Relaxed structures: Im-3m V(110) on Cm AlGa3N4(010) [wurtzite (11-20)]

18 cells of V(110) on 2 of AlGa3N4(010), with [5-5-1] along [101]; the film is strained by +4.2% and −4.4% in the plane and +0.7% along its normal. The learned potential PET-MAD placed the film on the substrate, for up to three pairs of terminations. DFT then relaxed up to 6 Å on each side of the interface, with the rest of the substrate held and the rest of the film rigid, and the same atoms of each slab alone.

The interface (Al24Ga72N96V108), relaxed in r2SCAN+rVV10:
300
Lattice="0.0009 10.2742 0 -10.9508 0 0 0 0 43.2" pbc="T T F"
N -10.074 0.645 6.677
N -4.598 0.645 6.677
N -10.047 5.853 6.719
N -4.572 5.853 6.719
N -8.239 8.364 6.733
N -2.763 8.364 6.733
N -8.195 3.216 6.785
N -2.72 3.216 6.785
Ga -9.868 2.449 6.942
Ga -4.393 2.449 6.942
Ga -8.413 5.029 6.926
Ga -2.938 5.029 6.926
Ga -8.393 10.172 6.929
Ga -2.918 10.172 6.929
Al -9.858 7.612 6.96
Al -4.383 7.612 6.96
Ga -5.501 0.002 8.246
Ga -0.025 0.002 8.246
Ga -5.489 5.155 8.246
Ga -0.014 5.155 8.246
N -7.305 0.691 8.286
N -1.829 0.691 8.286
Al -7.286 2.589 8.278
Al -1.81 2.589 8.278
N -5.515 3.203 8.296
N -0.04 3.203 8.296
N -7.301 5.781 8.287
N -1.826 5.781 8.287
Ga -7.281 7.72 8.257
Ga -1.806 7.72 8.257
N -10.914 8.324 8.311
N -5.439 8.324 8.311
Ga -8.213 0.014 9.903
Ga -2.738 0.014 9.903
N -10.051 0.633 9.866
N -4.576 0.633 9.866
Ga -10.031 2.582 9.903
Ga -4.556 2.582 9.903
N -8.167 3.173 9.884
N -2.692 3.173 9.884
Ga -8.22 5.136 9.897
Ga -2.744 5.136 9.897
N -10.042 5.814 9.871
N -4.567 5.814 9.871
Al -10.029 7.716 9.903
Al -4.553 7.716 9.903
N -8.237 8.336 9.879
N -2.762 8.336 9.879
N -7.292 0.689 11.46
N -1.817 0.689 11.46
Al -7.297 2.587 11.46
Al -1.822 2.587 11.46
N -5.51 3.205 11.46
N -0.035 3.205 11.46
Ga -10.941 5.158 11.46
Ga -5.465 5.158 11.46
N -7.299 5.774 11.46
N -1.823 5.774 11.46
Ga -7.298 7.718 11.46
Ga -1.823 7.718 11.46
N -10.909 8.312 11.46
N -5.434 8.312 11.46
Ga -5.475 10.273 11.46
Ga 0.001 10.273 11.46
Ga -8.204 0.021 13.04
Ga -2.728 0.021 13.04
N -10.037 0.637 13.04
N -4.562 0.637 13.04
Ga -10.037 2.581 13.04
Ga -4.561 2.581 13.04
N -8.172 3.175 13.04
N -2.697 3.175 13.04
Ga -8.213 5.136 13.04
Ga -2.737 5.136 13.04
N -10.03 5.827 13.04
N -4.554 5.827 13.04
Al -10.035 7.724 13.04
Al -4.559 7.724 13.04
N -8.247 8.342 13.04
N -2.772 8.342 13.04
N -7.292 0.689 14.621
N -1.817 0.689 14.621
Al -7.297 2.587 14.621
Al -1.822 2.587 14.621
N -5.51 3.205 14.621
N -0.035 3.205 14.621
Ga -10.941 5.158 14.621
Ga -5.465 5.158 14.621
N -7.299 5.774 14.621
N -1.823 5.774 14.621
Ga -7.298 7.718 14.621
Ga -1.823 7.718 14.621
N -10.909 8.312 14.621
N -5.434 8.312 14.621
Ga -5.475 10.273 14.621
Ga 0.001 10.273 14.621
Ga -8.204 0.021 16.202
Ga -2.728 0.021 16.202
N -10.037 0.637 16.202
N -4.562 0.637 16.202
Ga -10.037 2.581 16.202
Ga -4.561 2.581 16.202
N -8.172 3.175 16.202
N -2.697 3.175 16.202
Ga -8.213 5.136 16.202
Ga -2.737 5.136 16.202
N -10.03 5.827 16.202
N -4.554 5.827 16.202
Al -10.035 7.724 16.202
Al -4.559 7.724 16.202
N -8.247 8.342 16.202
N -2.772 8.342 16.202
N -7.292 0.689 17.783
N -1.817 0.689 17.783
Al -7.297 2.587 17.783
Al -1.822 2.587 17.783
N -5.51 3.205 17.783
N -0.035 3.205 17.783
Ga -10.941 5.158 17.783
Ga -5.465 5.158 17.783
N -7.299 5.774 17.783
N -1.823 5.774 17.783
Ga -7.298 7.718 17.783
Ga -1.823 7.718 17.783
N -10.909 8.312 17.783
N -5.434 8.312 17.783
Ga -5.475 10.273 17.783
Ga 0.001 10.273 17.783
N -4.543 0.655 19.338
Ga -10.031 2.582 19.345
N -8.173 3.178 19.348
N -4.524 5.829 19.335
Al -4.541 7.726 19.338
Ga -8.211 0.026 19.372
Ga -2.717 0.031 19.392
N -10.046 0.64 19.358
Ga -4.55 2.595 19.361
N -2.69 3.187 19.352
Ga -8.21 5.139 19.364
Ga -2.71 5.149 19.389
N -10.021 5.831 19.354
Al -10.03 7.728 19.368
N -8.247 8.355 19.352
N -2.751 8.353 19.372
Ga -5.478 0.007 20.885
Al -7.277 2.597 20.913
Al -1.813 2.609 20.923
N -5.5 3.223 20.938
N -0.025 3.221 20.909
Ga -10.903 5.168 20.941
Ga -5.449 5.166 20.893
N -7.272 5.798 20.915
Ga -7.293 7.736 20.926
N -5.435 8.335 20.879
Ga 0.001 10.259 20.934
N -7.287 0.694 20.96
N -1.813 0.704 21.027
N -1.786 5.798 20.992
Ga -1.8 7.744 20.963
N -10.896 8.311 20.964
N -9.971 0.659 22.439
N -4.603 0.676 22.444
N -8.156 3.224 22.446
N -2.733 3.223 22.447
N -4.486 5.863 22.417
Al -4.553 7.751 22.438
Ga -9.988 2.599 22.451
N -9.961 5.816 22.517
N -8.25 8.355 22.504
N -2.78 8.416 22.511
Ga -8.131 0.02 22.592
Ga -2.776 0.099 22.647
Ga -4.582 2.613 22.554
Ga -8.079 5.204 22.602
Ga -2.69 5.175 22.602
Al -10.034 7.718 22.579
N -5.545 8.294 23.91
Al -1.874 2.655 23.987
N -0.074 3.14 23.964
Ga -5.474 5.374 23.974
Ga -5.425 10.246 24.014
Ga -10.649 0.081 24.084
Al -7.361 2.809 24.07
Ga -10.825 5.106 24.084
Ga -7.376 7.518 24.063
N -10.936 8.309 24.143
N -5.487 3.166 24.181
Ga -2.012 7.923 24.194
N -7.392 0.775 24.324
N -1.884 5.742 24.34
N -2.367 0.866 24.528
N -8.145 4.253 25.159
V -5.198 7.944 25.819
V -8.829 0.908 25.949
V -5.855 1.606 25.901
V -10.694 2.774 25.877
V -4.722 3.835 25.92
V -3.379 6.171 25.916
V -0.466 6.823 25.899
V -3.811 0.006 25.987
V -1.735 4.487 26.039
V -10.208 8.938 26.015
V -7.074 9.6 26.014
V -1.045 0.565 26.122
V -6.773 5.594 26.087
V -2.901 2.228 26.195
V -9.462 5.105 26.227
V -8.387 7.382 26.372
V -7.785 3.091 26.578
V -2.279 8.428 26.645
V -3.211 4.259 28.139
V -5.003 5.926 28.095
V -5.54 9.915 28.098
V -10.424 0.792 28.159
V -7.33 1.226 28.203
V -4.37 1.946 28.17
V -1.302 2.531 28.184
V -6.094 3.642 28.235
V -0.169 4.771 28.197
V -1.93 6.448 28.172
V -6.741 7.617 28.172
V -3.881 8.19 28.247
V -8.595 9.348 28.183
V -2.523 0.284 28.251
V -9.345 3.033 28.296
V -8.027 5.344 28.306
V -9.881 7.043 28.27
V -0.591 8.827 28.288
V -1.011 0.537 30.338
V -8.909 1.038 30.297
V -5.835 1.639 30.299
V -2.844 2.245 30.302
V -10.759 2.792 30.332
V -7.673 3.306 30.339
V -4.662 3.933 30.308
V -1.639 4.527 30.276
V -6.473 5.632 30.338
V -3.475 6.214 30.297
V -0.411 6.788 30.327
V -5.272 7.919 30.314
V -2.229 8.505 30.333
V -10.108 9.065 30.328
V -7.059 9.633 30.297
V -4.057 10.22 30.299
V -9.557 5.057 30.358
V -8.3 7.343 30.359
V -2.524 0.219 32.45
V -10.433 0.79 32.45
V -7.391 1.361 32.45
V -4.349 1.931 32.45
V -1.307 2.502 32.45
V -9.216 3.073 32.45
V -6.174 3.644 32.45
V -3.132 4.215 32.45
V -0.09 4.785 32.45
V -7.999 5.356 32.45
V -4.957 5.927 32.45
V -1.915 6.498 32.45
V -9.824 7.069 32.45
V -6.782 7.639 32.45
V -3.74 8.21 32.45
V -0.698 8.781 32.45
V -8.607 9.352 32.45
V -5.565 9.922 32.45
V -1 0.503 34.606
V -8.909 1.074 34.606
V -5.867 1.644 34.606
V -2.825 2.215 34.606
V -10.734 2.786 34.606
V -7.692 3.357 34.606
V -4.65 3.928 34.606
V -1.608 4.498 34.606
V -9.517 5.069 34.606
V -6.475 5.64 34.606
V -3.433 6.211 34.606
V -0.391 6.782 34.606
V -8.3 7.352 34.606
V -5.258 7.923 34.606
V -2.216 8.494 34.606
V -10.125 9.065 34.606
V -7.083 9.636 34.606
V -4.041 10.206 34.606
V -2.516 0.215 36.59
V -10.425 0.786 36.59
V -7.383 1.357 36.59
V -4.341 1.928 36.59
V -1.299 2.499 36.59
V -9.208 3.069 36.59
V -6.166 3.64 36.59
V -3.124 4.211 36.59
V -0.082 4.782 36.59
V -7.991 5.353 36.59
V -4.949 5.923 36.59
V -1.907 6.494 36.59
V -9.816 7.065 36.59
V -6.774 7.636 36.59
V -3.732 8.207 36.59
V -0.69 8.777 36.59
V -8.599 9.348 36.59
V -5.557 9.919 36.59

The strained slab of Im-3m V(110) alone (V108), relaxed in r2SCAN+rVV10:
108
Lattice="0.0009 10.2742 0 -10.9508 0 0 0 0 24" pbc="T T F"
V -0.821 0.517 6.801
V -8.73 1.087 6.801
V -5.688 1.658 6.801
V -2.646 2.229 6.801
V -10.555 2.8 6.801
V -7.513 3.371 6.801
V -4.471 3.941 6.801
V -1.429 4.512 6.801
V -9.338 5.083 6.801
V -6.296 5.654 6.801
V -3.254 6.225 6.801
V -0.212 6.795 6.801
V -8.121 7.366 6.801
V -5.079 7.937 6.801
V -2.037 8.508 6.801
V -9.946 9.079 6.801
V -6.904 9.649 6.801
V -3.862 10.22 6.801
V -2.34 0.231 8.801
V -10.249 0.802 8.801
V -7.207 1.373 8.801
V -4.165 1.944 8.801
V -1.123 2.514 8.801
V -9.032 3.085 8.801
V -5.99 3.656 8.801
V -2.948 4.227 8.801
V -10.857 4.798 8.801
V -7.815 5.368 8.801
V -4.773 5.939 8.801
V -1.731 6.51 8.801
V -9.64 7.081 8.801
V -6.598 7.652 8.801
V -3.556 8.222 8.801
V -0.514 8.793 8.801
V -8.423 9.364 8.801
V -5.381 9.935 8.801
V -0.817 0.519 10.945
V -8.726 1.09 10.945
V -5.684 1.661 10.945
V -2.642 2.231 10.945
V -10.551 2.802 10.945
V -7.509 3.373 10.945
V -4.467 3.944 10.945
V -1.425 4.514 10.945
V -9.334 5.085 10.945
V -6.292 5.656 10.945
V -3.25 6.227 10.945
V -0.208 6.798 10.945
V -8.117 7.368 10.945
V -5.075 7.939 10.945
V -2.033 8.51 10.945
V -9.942 9.081 10.945
V -6.9 9.652 10.945
V -3.858 10.222 10.945
V -2.336 0.235 13.055
V -10.245 0.806 13.055
V -7.203 1.377 13.055
V -4.161 1.948 13.055
V -1.119 2.518 13.055
V -9.028 3.089 13.055
V -5.986 3.66 13.055
V -2.944 4.231 13.055
V -10.853 4.801 13.055
V -7.811 5.372 13.055
V -4.769 5.943 13.055
V -1.727 6.514 13.055
V -9.636 7.085 13.055
V -6.594 7.655 13.055
V -3.552 8.226 13.055
V -0.51 8.797 13.055
V -8.419 9.368 13.055
V -5.377 9.939 13.055
V -0.812 0.519 15.21
V -8.721 1.09 15.21
V -5.679 1.661 15.21
V -2.637 2.231 15.21
V -10.546 2.802 15.21
V -7.504 3.373 15.21
V -4.462 3.944 15.21
V -1.42 4.514 15.21
V -9.329 5.085 15.21
V -6.287 5.656 15.21
V -3.245 6.227 15.21
V -0.203 6.798 15.21
V -8.112 7.368 15.21
V -5.07 7.939 15.21
V -2.028 8.51 15.21
V -9.937 9.081 15.21
V -6.895 9.652 15.21
V -3.853 10.222 15.21
V -2.328 0.232 17.195
V -10.236 0.802 17.195
V -7.195 1.373 17.195
V -4.152 1.944 17.195
V -1.111 2.515 17.195
V -9.019 3.085 17.195
V -5.978 3.656 17.195
V -2.936 4.227 17.195
V -10.844 4.798 17.195
V -7.803 5.369 17.195
V -4.761 5.939 17.195
V -1.719 6.51 17.195
V -9.627 7.081 17.195
V -6.586 7.652 17.195
V -3.544 8.223 17.195
V -0.502 8.793 17.195
V -8.411 9.364 17.195
V -5.369 9.935 17.195
